Relaxed surfaces of Sb2AsS2 (C2/m)

Miller indices refer to the conventional cell with roughly a = 10.8 Å, b = 4.0 Å, c = 12.5 Å, beta = 115.2°. A slab's termination, or an adsorbate's site, needn't be the most stable one. Unless it was free, the lattice is the bulk crystal's, which may come from another functional.

A (20-1) slab (6 As, 12 S and 12 Sb atoms), relaxed in r2SCAN+rVV10:
30
Lattice="3.9144 0 0 1.9572 10.9526 0 0 0 27.7249" pbc="T T F"
Sb 1.941 3.734 6.94
Sb 3.899 9.982 7.128
S 3.9 1.006 7.182
As 3.899 5.549 7.162
S 1.941 8.178 7.444
S 1.943 3.102 9.319
Sb 3.899 1.272 9.604
As 3.895 5.764 9.586
S 3.9 10.258 9.551
Sb 1.938 7.564 9.871
Sb 3.918 3.878 12.353
As 1.961 5.676 12.649
Sb 1.957 10.114 12.638
S 1.957 1.154 12.66
S 3.913 8.309 12.939
S 3.916 3.263 14.786
Sb 1.958 1.458 15.087
As 1.954 5.896 15.076
S 1.957 10.418 15.065
Sb 3.911 7.694 15.372
Sb 1.976 4.008 17.854
As 3.933 5.808 18.139
Sb 3.929 10.3 18.121
S 3.929 1.314 18.174
S 1.971 8.47 18.406
S 1.973 3.394 20.281
S 3.929 10.566 20.543
Sb 3.93 1.59 20.597
As 3.93 6.023 20.563
Sb 1.973 7.838 20.785

A (20-1) slab (8 As, 16 S and 16 Sb atoms), relaxed in r2SCAN+rVV10 with the first 12 atoms held:
40
Lattice="3.9144 0 0 1.9572 10.9526 0 0 0 32.9731" pbc="T T F"
S 3.914 8.326 12.923
S 3.914 3.246 14.802
S 1.957 10.417 15.048
Sb 1.957 1.454 15.083
As 1.957 5.924 15.06
Sb 3.914 7.711 15.337
Sb 1.957 3.985 17.636
S 3.914 1.279 17.925
As 3.914 5.772 17.913
Sb 3.914 10.242 17.89
S 1.957 8.45 18.171
S 1.957 3.37 20.05
Sb 1.955 3.731 6.934
Sb 3.911 9.978 7.116
S 3.913 1.003 7.17
As 3.912 5.546 7.157
S 1.954 8.173 7.43
S 1.957 3.096 9.314
S 3.912 10.253 9.54
Sb 3.913 1.267 9.592
As 3.913 5.758 9.58
Sb 1.956 7.561 9.858
Sb 3.915 3.869 12.361
S 1.959 1.159 12.644
As 1.958 5.67 12.636
Sb 1.956 10.127 12.616
As 3.913 6.026 20.337
S 3.913 10.537 20.329
Sb 3.916 1.569 20.357
Sb 1.956 7.827 20.612
Sb 3.916 4.135 23.115
S 1.959 1.443 23.433
As 1.958 5.938 23.393
Sb 1.959 10.429 23.381
S 3.915 8.6 23.659
S 3.918 3.523 25.543
As 1.96 6.15 25.816
S 1.959 10.693 25.804
Sb 1.961 1.718 25.857
Sb 3.917 7.965 26.039
